Relaxed structures: Pm-3m Ni3Si(111) on P63/mmc CuS(0001)

4 cells of Ni3Si(111) on 7 of CuS(0001), with [01-1] along [5-4-10]; the film is strained by +1.6% and +1.6% in the plane and −0.8% along its normal. The learned potential PET-MAD placed the film on the substrate, for up to three pairs of terminations. DFT then relaxed up to 6 Å on each side of the interface, with the rest of the substrate held and the rest of the film rigid, and the same atoms of each slab alone.

The interface (42 Cu, 72 Ni, 42 S and 24 Si atoms), relaxed in r2SCAN+rVV10:
180
Lattice="-1.8775 9.7557 0 -7.5099 -6.5038 0 0 0 40.32" pbc="T T F"
Cu -7.516 -4.341 7.224
S -7.516 -2.173 7.238
S -3.761 -2.173 7.238
Cu -5.638 -1.089 7.224
Cu -1.883 -1.089 7.224
S -5.638 1.079 7.238
S -1.883 1.079 7.238
Cu -7.516 2.163 7.224
Cu -3.761 2.163 7.224
S -7.516 4.331 7.238
S -3.761 4.331 7.238
Cu -5.638 5.415 7.224
Cu -1.883 5.415 7.224
S -1.883 7.582 7.238
Cu -7.507 -2.171 9.514
Cu -3.752 -2.171 9.514
Cu -5.629 1.081 9.514
Cu -1.874 1.081 9.514
Cu -7.507 4.333 9.514
Cu -3.752 4.333 9.514
Cu -1.874 7.585 9.514
S -5.631 -3.256 10.255
S -7.508 -0.004 10.255
S -3.753 -0.004 10.255
S -9.386 3.248 10.255
S -5.631 3.248 10.255
S -1.876 3.248 10.255
S -3.753 6.5 10.255
S -5.632 -3.252 12.352
S -7.51 0 12.352
S -3.755 0 12.352
S 0 0 12.352
S -5.632 3.252 12.352
S -1.877 3.252 12.352
S -3.755 6.504 12.352
Cu -7.51 -4.336 13.047
Cu -5.632 -1.084 13.047
Cu -1.877 -1.084 13.047
Cu -7.51 2.168 13.047
Cu -3.755 2.168 13.047
Cu -5.632 5.42 13.047
Cu -1.877 5.42 13.047
S -7.51 -4.336 15.37
Cu -7.51 -2.168 15.37
Cu -3.755 -2.168 15.37
S -5.632 -1.084 15.37
S -1.877 -1.084 15.37
Cu -5.632 1.084 15.37
Cu -1.877 1.084 15.37
S -7.51 2.168 15.37
S -3.755 2.168 15.37
Cu -7.51 4.336 15.37
Cu -3.755 4.336 15.37
S -5.632 5.42 15.37
S -1.877 5.42 15.37
Cu -1.877 7.588 15.37
Cu -7.41 -4.306 17.71
Cu -5.612 -1.063 17.68
Cu -1.887 -1.112 17.708
Cu -7.492 2.186 17.695
Cu -3.696 2.192 17.699
Cu -1.909 5.417 17.694
Cu -5.859 5.575 17.864
S -7.525 0.017 18.33
S -0.004 0.005 18.284
S -5.596 3.314 18.266
S -3.728 0.031 18.392
S -1.831 3.257 18.373
S -3.795 6.465 18.37
S -5.784 -3.076 18.649
S -5.432 3.019 20.335
S -7.451 -0.181 20.436
S -1.913 9.647 20.43
S -3.641 0.054 20.521
S -1.621 3.309 20.508
S -3.657 6.339 20.486
Cu -6.779 -2.431 20.776
Cu -7.405 3.546 21.174
Cu -1.831 7.525 21.249
Cu -5.689 0.923 21.25
Cu -1.671 1.217 21.317
Cu -3.645 4.088 21.286
Cu -3.157 -1.919 21.426
S -5.132 -3.907 21.615
Ni -2.652 2.752 23.241
Ni -9.242 2.904 23.187
Ni -5.51 6.187 23.229
Ni -6.064 -2.864 23.263
Ni -8.352 -2.057 23.266
Ni -6.431 -0.401 23.294
Ni -6.891 2.011 23.253
Ni -3.454 7.65 23.338
Si -4.178 -1.173 23.43
Ni -2.276 0.238 23.402
Si -8.759 0.316 23.403
Ni -4.581 1.212 23.372
Si -0.406 1.971 23.401
Si -4.992 3.599 23.37
Ni -7.299 4.51 23.389
Ni -3.162 5.2 23.38
Si -5.991 0.918 25.246
Ni -8.364 1.725 25.225
Si -2.215 4.143 25.248
Ni -6.932 -5.612 25.282
Si -5.043 -3.926 25.282
Ni -7.413 -3.159 25.282
Ni -3.128 -2.295 25.258
Ni -5.53 -1.558 25.301
Ni -7.846 -0.734 25.287
Si -1.255 -0.727 25.28
Ni -1.787 1.71 25.29
Ni -4.067 2.59 25.295
Ni -6.473 3.307 25.31
Ni -4.664 5.022 25.277
Ni -2.708 6.549 25.337
Ni -3.666 0.135 25.36
Ni -7.384 0.662 27.232
Ni -3.631 3.929 27.248
Ni -6.454 -4.237 27.25
Ni -4.553 -2.627 27.252
Si -6.925 -1.805 27.282
Ni -2.689 -0.992 27.267
Ni -5.067 -0.191 27.274
Ni -0.825 0.638 27.257
Si -3.172 1.457 27.299
Ni -5.489 2.254 27.258
Si -7.859 3.077 27.273
Ni -1.302 3.075 27.257
Ni -5.999 4.689 27.269
Ni -1.731 5.514 27.273
Si -4.107 6.332 27.281
Ni -2.221 7.961 27.254
Si -7.863 -4.512 29.229
Ni -5.985 -2.892 29.241
Ni -8.334 -2.074 29.239
Si -4.108 -1.26 29.229
Ni -6.451 -0.449 29.242
Si -8.802 0.366 29.229
Ni -2.23 0.36 29.241
Ni -4.579 1.178 29.239
Ni -6.924 1.986 29.241
Ni -9.273 2.804 29.239
Ni -2.696 2.803 29.242
Si -5.047 3.618 29.229
Ni -7.39 4.429 29.242
Ni -3.169 5.238 29.241
Ni -5.518 6.056 29.239
Ni -3.635 7.681 29.242
Ni -6.926 -5.595 31.194
Si -5.044 -3.965 31.231
Ni -7.401 -3.163 31.192
Ni -3.171 -2.343 31.194
Ni -5.516 -1.537 31.196
Ni -7.864 -0.717 31.194
Si -1.289 -0.713 31.231
Ni -3.646 0.089 31.192
Si -5.983 0.913 31.231
Ni -8.34 1.715 31.192
Ni -1.761 1.715 31.196
Ni -4.109 2.535 31.194
Ni -6.455 3.341 31.196
Si -2.228 4.165 31.231
Ni -4.585 4.967 31.192
Ni -2.7 6.593 31.196
Ni -6.432 -4.233 33.147
Si -6.927 -1.803 33.138
Ni -2.677 -0.981 33.147
Ni -7.371 0.645 33.147
Si -3.172 1.449 33.138
Si -7.866 3.075 33.138
Ni -3.616 3.897 33.147
Si -4.111 6.327 33.138
Ni -4.581 -2.629 33.155
Ni -5.061 -0.158 33.151
Ni -0.826 0.623 33.155
Ni -5.52 2.249 33.155
Ni -1.306 3.094 33.151
Ni -6 4.72 33.151
Ni -1.765 5.501 33.155
Ni -2.245 7.972 33.151

The strained slab of Pm-3m Ni3Si(111) alone (72 Ni and 24 Si atoms), relaxed in r2SCAN+rVV10:
96
Lattice="-1.8775 9.7557 0 -7.5099 -6.5038 0 0 0 23.04" pbc="T T F"
Si -7.842 -4.498 6.607
Ni -5.954 -2.882 6.603
Ni -8.325 -2.062 6.603
Si -4.088 -1.246 6.607
Ni -6.428 -0.414 6.61
Si -8.781 0.38 6.607
Ni -2.199 0.37 6.603
Ni -4.571 1.19 6.603
Ni -6.893 1.996 6.603
Ni -9.264 2.816 6.603
Ni -2.673 2.837 6.61
Si -5.026 3.631 6.607
Ni -7.367 4.463 6.61
Ni -3.138 5.248 6.603
Ni -5.509 6.068 6.603
Ni -3.612 7.715 6.61
Si -5.027 -3.959 8.535
Si -1.272 -0.708 8.535
Si -5.965 0.918 8.535
Si -2.21 4.17 8.535
Ni -6.902 -5.592 8.562
Ni -7.372 -3.144 8.56
Ni -3.147 -2.34 8.562
Ni -5.503 -1.523 8.561
Ni -7.84 -0.714 8.562
Ni -3.617 0.108 8.56
Ni -8.311 1.734 8.56
Ni -1.748 1.729 8.561
Ni -4.085 2.538 8.562
Ni -6.442 3.355 8.561
Ni -4.556 4.986 8.56
Ni -2.687 6.607 8.561
Ni -6.432 -4.234 10.525
Ni -4.561 -2.608 10.525
Si -6.905 -1.794 10.542
Ni -2.677 -0.982 10.525
Ni -5.031 -0.164 10.524
Ni -7.371 0.644 10.525
Ni -0.806 0.644 10.525
Si -3.15 1.457 10.542
Ni -5.5 2.27 10.525
Si -7.844 3.083 10.542
Ni -1.276 3.088 10.524
Ni -3.616 3.896 10.525
Ni -5.969 4.713 10.524
Ni -1.745 5.521 10.525
Si -4.089 6.335 10.542
Ni -2.214 7.965 10.524
Si -7.845 -4.504 12.493
Ni -5.967 -2.885 12.505
Ni -8.316 -2.066 12.503
Si -4.09 -1.252 12.493
Ni -6.433 -0.442 12.506
Si -8.784 0.374 12.493
Ni -2.212 0.367 12.505
Ni -4.561 1.186 12.503
Ni -6.906 1.993 12.505
Ni -9.255 2.812 12.503
Ni -2.678 2.81 12.506
Si -5.029 3.625 12.493
Ni -7.372 4.436 12.506
Ni -3.151 5.245 12.505
Ni -5.5 6.064 12.503
Ni -3.617 7.688 12.506
Ni -6.908 -5.588 14.459
Si -5.026 -3.958 14.495
Ni -7.383 -3.155 14.456
Ni -3.153 -2.336 14.459
Ni -5.498 -1.53 14.46
Ni -7.846 -0.71 14.459
Si -1.271 -0.706 14.495
Ni -3.628 0.097 14.456
Si -5.965 0.92 14.495
Ni -8.322 1.723 14.456
Ni -1.743 1.722 14.46
Ni -4.091 2.542 14.459
Ni -6.437 3.348 14.46
Si -2.21 4.172 14.495
Ni -4.567 4.974 14.456
Ni -2.682 6.6 14.46
Ni -6.414 -4.226 16.411
Ni -4.563 -2.622 16.419
Si -6.909 -1.795 16.402
Ni -2.659 -0.974 16.411
Ni -5.043 -0.151 16.415
Ni -0.808 0.63 16.419
Ni -7.353 0.652 16.411
Si -3.154 1.457 16.402
Ni -5.502 2.256 16.419
Si -7.848 3.083 16.402
Ni -1.288 3.101 16.415
Ni -3.598 3.904 16.411
Ni -5.982 4.727 16.415
Ni -1.747 5.508 16.419
Si -4.093 6.335 16.402
Ni -2.227 7.979 16.415

The interface (42 Cu, 72 Ni, 42 S and 24 Si atoms), relaxed in r2SCAN+rVV10:
180
Lattice="-1.8775 9.7557 0 -7.5099 -6.5038 0 0 0 40.32" pbc="T T F"
Cu -7.535 -4.348 7.429
Cu -5.657 -1.096 7.429
Cu -1.903 -1.096 7.429
Cu -7.535 2.156 7.429
Cu -3.78 2.156 7.429
Cu -5.657 5.407 7.429
Cu -1.903 5.407 7.429
S -5.656 -3.265 7.627
S -7.534 -0.014 7.627
S -3.779 -0.014 7.627
S -0.024 -0.013 7.627
S -5.656 3.238 7.627
S -1.901 3.238 7.627
S -3.779 6.49 7.627
S -5.655 -3.251 9.814
S -7.533 0.001 9.814
S -3.778 0.001 9.814
S -0.023 0.001 9.814
S -5.655 3.253 9.814
S -1.9 3.253 9.814
S -3.778 6.505 9.814
Cu -7.534 -2.167 10.501
Cu -3.779 -2.167 10.501
Cu -5.657 1.084 10.501
Cu -1.902 1.084 10.501
Cu -7.534 4.336 10.501
Cu -3.779 4.336 10.501
Cu -1.902 7.588 10.501
Cu -7.51 -4.336 12.809
S -7.51 -2.168 12.809
S -3.755 -2.168 12.809
Cu -5.632 -1.084 12.809
Cu -1.877 -1.084 12.809
S -5.632 1.084 12.809
S -1.877 1.084 12.809
Cu -7.51 2.168 12.809
Cu -3.755 2.168 12.809
S -7.51 4.336 12.809
S -3.755 4.336 12.809
Cu -5.632 5.42 12.809
Cu -1.877 5.42 12.809
S -1.877 7.588 12.809
Cu -7.51 -2.168 15.132
Cu -3.755 -2.168 15.132
Cu -5.632 1.084 15.132
Cu -1.877 1.084 15.132
Cu -7.51 4.336 15.132
Cu -3.755 4.336 15.132
Cu -1.877 7.588 15.132
S -5.632 -3.252 15.827
S -7.51 0 15.827
S -3.755 0 15.827
S 0 0 15.827
S -5.632 3.252 15.827
S -1.877 3.252 15.827
S -3.755 6.504 15.827
S -5.636 -3.293 17.922
S -7.514 -0.01 17.934
S -3.791 -0.022 17.916
S -0.025 -0.016 17.939
S -1.901 3.247 17.918
S -5.654 3.26 17.938
S -3.758 6.508 17.929
Cu -3.783 2.145 18.51
Cu -7.555 -4.327 18.569
Cu -5.646 -1.132 18.579
Cu -1.926 -1.097 18.611
Cu -7.531 2.164 18.617
Cu -1.9 5.393 18.589
Cu -5.629 5.43 18.651
S -7.185 -4.487 20.807
Cu -3.671 -2.112 20.84
Cu -1.82 1.609 20.798
S -3.914 2.187 20.766
S -1.638 5.83 20.812
Cu -7.764 -2.383 20.851
S -5.723 -1.339 20.887
S -2.015 -0.668 20.887
Cu -3.101 4.223 20.918
S -7.407 2.253 21.028
S -5.069 5.49 20.971
Cu -7.002 4.425 21.137
Cu -5.681 0.868 21.174
Cu -1.976 8.029 21.201
Ni -6.995 -4.006 23.024
Ni -5.183 -2.201 23.049
Ni -3.859 1.785 23.014
Ni -2.277 5.935 23.02
Ni -3.181 -0.683 23.06
Ni -7.784 0.933 23.084
Ni -6.155 2.76 23.079
Ni -8.555 3.279 23.1
Ni -4.744 6.589 23.087
Ni -7.547 -1.575 23.197
Ni -1.473 1.068 23.202
Ni -4.13 4.241 23.17
Si -5.59 0.118 23.347
Si -1.875 3.414 23.276
Si -6.579 5.081 23.339
Si -2.865 8.276 23.322
Si -2.846 0.695 25.049
Si -7.51 2.322 25.043
Si -3.738 5.595 25.05
Ni -6.121 -5.044 25.098
Ni -4.281 -3.322 25.114
Si -6.557 -2.577 25.051
Ni -2.36 -1.808 25.113
Ni -4.629 -0.912 25.11
Ni -7.05 -0.158 25.13
Ni -0.507 -0.089 25.128
Ni -5.197 1.55 25.09
Ni -0.868 2.374 25.123
Ni -3.286 3.062 25.1
Ni -5.594 3.966 25.122
Ni -1.48 4.801 25.122
Ni -1.828 7.218 25.083
Si -7.515 -5.269 27.109
Ni -5.663 -3.655 27.067
Ni -7.987 -2.792 27.073
Si -3.755 -2.015 27.117
Ni -6.076 -1.215 27.061
Si -8.447 -0.384 27.108
Ni -1.905 -0.405 27.062
Ni -4.227 0.452 27.065
Ni -6.584 1.235 27.064
Ni -2.324 2.038 27.06
Ni -8.918 2.061 27.065
Si -4.698 2.866 27.108
Ni -7.033 3.668 27.065
Ni -2.852 4.467 27.064
Ni -5.169 5.331 27.061
Ni -3.261 6.912 27.064
Ni -5.169 -2.287 29.049
Si -5.636 0.153 29.039
Ni -1.414 0.965 29.049
Ni -6.108 2.591 29.049
Si -1.881 3.405 29.039
Si -6.575 5.031 29.039
Ni -2.353 5.843 29.049
Si -2.82 8.283 29.039
Ni -7.041 -3.914 29.052
Ni -7.514 -1.479 29.051
Ni -3.286 -0.662 29.052
Ni -7.979 0.964 29.052
Ni -3.759 1.773 29.051
Ni -8.453 3.399 29.051
Ni -4.224 4.216 29.052
Ni -4.697 6.651 29.051
Ni -6.105 -5.002 31.006
Ni -4.236 -3.376 31.001
Si -6.573 -2.552 31.041
Ni -2.35 -1.75 31.006
Ni -4.699 -0.93 31.004
Ni -7.044 -0.124 31.006
Ni -0.48 -0.124 31.001
Si -2.818 0.7 31.041
Ni -5.174 1.502 31.001
Si -7.511 2.326 31.041
Ni -0.944 2.322 31.004
Ni -3.289 3.128 31.006
Ni -5.638 3.948 31.004
Ni -1.419 4.754 31.001
Si -3.756 5.578 31.041
Ni -1.883 7.2 31.004
Si -7.517 -5.267 32.948
Si -3.762 -2.016 32.948
Si -8.455 -0.39 32.948
Si -4.7 2.862 32.948
Ni -5.65 -3.623 32.961
Ni -7.961 -2.82 32.957
Ni -6.109 -1.216 32.965
Ni -1.895 -0.371 32.961
Ni -4.206 0.432 32.957
Ni -6.589 1.255 32.961
Ni -2.354 2.036 32.965
Ni -8.899 2.058 32.957
Ni -7.048 3.662 32.965
Ni -2.834 4.507 32.961
Ni -5.144 5.31 32.957
Ni -3.293 6.914 32.965
